Relaxed surfaces of Ni5Cu4 (I4/mmm)

Miller indices refer to the conventional cell with roughly a = 7.6 Å, c = 3.5 Å. A slab's termination, or an adsorbate's site, needn't be the most stable one. Unless it was free, the lattice is the bulk crystal's, which may come from another functional.

A (301) slab (20 Cu and 25 Ni atoms, net moment 13.5 μB), relaxed in r2SCAN:
45
Lattice="7.4589 0 0 3.734 6.457 0 0 0 22.287" pbc="T T F"
Cu 1.246 0.719 7.062
Ni 3.718 0.747 7.138
Cu 6.211 0.734 7.056
Ni 2.508 2.845 7.138
Ni 4.974 2.87 7.118
Ni 7.45 2.887 7.144
Cu 3.744 5.009 7.056
Ni 6.229 5.005 7.144
Cu 8.694 5.016 7.062
Ni 2.48 1.431 9.106
Ni 4.964 1.442 9.085
Ni 7.482 1.432 9.107
Ni 3.733 3.576 9.085
Cu 6.213 3.584 9.14
Cu 8.718 3.587 9.138
Cu 9.966 5.749 9.109
Ni 4.985 5.76 9.107
Cu 7.469 5.751 9.138
Ni 0 0 11.144
Ni 2.462 0.008 11.13
Ni 1.24 2.127 11.13
Cu 3.721 2.147 11.109
Cu 6.231 2.129 11.144
Cu 4.962 4.328 11.144
Cu 7.472 4.31 11.178
Ni 9.953 4.33 11.157
Ni 8.731 6.449 11.157
Cu 3.724 0.706 13.149
Cu 2.475 2.87 13.149
Cu 4.98 2.873 13.147
Cu 1.227 0.708 13.178
Ni 6.208 0.697 13.18
Ni 7.46 2.881 13.202
Ni 3.711 5.025 13.18
Ni 6.228 5.015 13.202
Ni 8.712 5.026 13.181
Ni 4.964 1.453 15.143
Ni 3.743 3.57 15.143
Ni 8.685 3.612 15.149
Ni 7.475 5.71 15.149
Cu 2.498 1.441 15.225
Cu 7.449 1.448 15.231
Ni 6.219 3.587 15.169
Cu 4.982 5.723 15.231
Cu 9.947 5.738 15.225

A (301) slab with CO2H added as an adsorbate (1 C, 20 Cu, 1 H, 25 Ni and 2 O atoms, net moment 14.2 μB), relaxed in r2SCAN with the first 27 atoms held:
49
Lattice="-3.725 6.457 0 -7.4589 0 0 0 0 22.287" pbc="T T F"
Cu -6.213 0.719 5.812
Cu -1.248 0.734 5.806
Cu -6.223 5.016 5.812
Cu -3.715 5.009 5.806
Ni -3.741 0.747 5.888
Ni -4.951 2.845 5.888
Ni -7.468 2.887 5.894
Ni -2.485 2.87 5.868
Ni -8.689 5.005 5.894
Ni -2.495 1.442 7.835
Ni -3.726 3.576 7.835
Ni -7.436 1.432 7.857
Ni -4.978 1.431 7.856
Cu -8.705 3.584 7.89
Cu -6.2 3.587 7.888
Cu -4.952 5.749 7.859
Ni -9.933 5.76 7.857
Cu -7.449 5.751 7.888
Ni -4.997 0.008 9.88
Ni 0 0 9.894
Ni -6.219 2.127 9.88
Cu -3.738 2.147 9.859
Cu -1.228 2.129 9.894
Cu -7.446 4.31 9.928
Ni -4.965 4.33 9.907
Cu -2.497 4.328 9.894
Ni -6.187 6.449 9.907
Cu -6.233 0.712 11.919
Cu -3.722 0.712 11.906
Ni -1.256 0.704 11.915
Ni -7.465 2.882 11.95
Cu -4.972 2.883 11.921
Cu -2.493 2.87 11.935
Ni -8.694 5.017 11.95
Ni -6.206 5.031 11.92
Ni -3.747 5.019 11.945
Ni -8.677 3.599 13.917
Ni -6.263 3.62 13.889
Ni -7.459 5.702 13.889
Cu -4.988 5.749 13.948
Cu -7.474 1.444 13.968
Cu -4.982 1.423 13.953
Ni -2.497 1.428 13.999
Ni -3.747 3.602 14.02
Cu -9.942 5.74 13.964
C -2.8 2.025 15.719
O -3.377 3.123 15.897
H -1.999 0.558 16.549
O -2.433 1.379 16.824

A (301) slab with CO2H added as an adsorbate (1 C, 20 Cu, 1 H, 25 Ni and 2 O atoms, net moment 14.7 μB), relaxed in r2SCAN with the first 27 atoms held:
49
Lattice="-3.725 6.457 0 -7.4589 0 0 0 0 22.287" pbc="T T F"
Cu -6.213 0.719 5.812
Cu -1.248 0.734 5.806
Cu -6.223 5.016 5.812
Cu -3.715 5.009 5.806
Ni -3.741 0.747 5.888
Ni -4.951 2.845 5.888
Ni -7.468 2.887 5.894
Ni -2.485 2.87 5.868
Ni -8.689 5.005 5.894
Ni -2.495 1.442 7.835
Ni -3.726 3.576 7.835
Ni -7.436 1.432 7.857
Ni -4.978 1.431 7.856
Cu -8.705 3.584 7.89
Cu -6.2 3.587 7.888
Cu -4.952 5.749 7.859
Ni -9.933 5.76 7.857
Cu -7.449 5.751 7.888
Ni -4.997 0.008 9.88
Ni 0 0 9.894
Ni -6.219 2.127 9.88
Cu -3.738 2.147 9.859
Cu -1.228 2.129 9.894
Cu -7.446 4.31 9.928
Ni -4.965 4.33 9.907
Cu -2.497 4.328 9.894
Ni -6.187 6.449 9.907
Cu -6.234 0.708 11.911
Cu -3.737 0.706 11.888
Ni -1.253 0.702 11.916
Cu -4.968 2.878 11.919
Ni -6.204 5.025 11.918
Ni -3.747 5.012 11.933
Ni -7.47 2.891 11.968
Cu -2.478 2.892 11.955
Ni -8.685 4.995 11.961
Cu -4.972 1.411 13.949
Ni -2.494 1.397 13.875
Ni -6.247 3.608 13.88
Cu -9.935 5.727 13.935
Ni -7.432 5.71 13.883
Cu -4.975 5.733 13.949
Cu -7.464 1.421 13.955
Ni -3.742 3.55 14.033
Ni -8.685 3.57 14.074
O -8.85 3.542 16.002
O -3.643 3.488 15.965
C -2.525 3.511 16.545
H -2.544 3.503 17.643

A (301) slab with CO2H added as an adsorbate (1 C, 20 Cu, 1 H, 25 Ni and 2 O atoms, net moment 14.7 μB), relaxed in r2SCAN with the first 27 atoms held:
49
Lattice="-3.725 6.457 0 -7.4589 0 0 0 0 22.287" pbc="T T F"
Cu -6.213 0.719 5.812
Cu -1.248 0.734 5.806
Cu -6.223 5.016 5.812
Cu -3.715 5.009 5.806
Ni -3.741 0.747 5.888
Ni -4.951 2.845 5.888
Ni -7.468 2.887 5.894
Ni -2.485 2.87 5.868
Ni -8.689 5.005 5.894
Ni -2.495 1.442 7.835
Ni -3.726 3.576 7.835
Ni -7.436 1.432 7.857
Ni -4.978 1.431 7.856
Cu -8.705 3.584 7.89
Cu -6.2 3.587 7.888
Cu -4.952 5.749 7.859
Ni -9.933 5.76 7.857
Cu -7.449 5.751 7.888
Ni -4.997 0.008 9.88
Ni 0 0 9.894
Ni -6.219 2.127 9.88
Cu -3.738 2.147 9.859
Cu -1.228 2.129 9.894
Cu -7.446 4.31 9.928
Ni -4.965 4.33 9.907
Cu -2.497 4.328 9.894
Ni -6.187 6.449 9.907
Cu -6.244 0.701 11.903
Cu -3.73 0.714 11.898
Ni -1.268 0.706 11.945
Cu -4.973 2.871 11.898
Cu -2.463 2.882 11.948
Ni -6.204 5.027 11.916
Ni -3.749 5.006 11.945
Ni -7.464 2.89 11.959
Ni -8.685 5.006 11.959
Cu -5.019 1.407 13.918
Ni -6.219 3.622 13.873
Ni -7.427 5.717 13.873
Cu -7.476 1.434 13.952
Ni -2.518 1.437 13.963
Ni -8.639 3.621 14.041
Ni -3.741 3.557 13.964
Cu -9.951 5.724 13.952
Cu -4.971 5.738 13.966
O -3.238 2.436 15.691
O -8.774 3.545 16.003
C -2.329 2.96 16.425
H -2.473 2.881 17.51
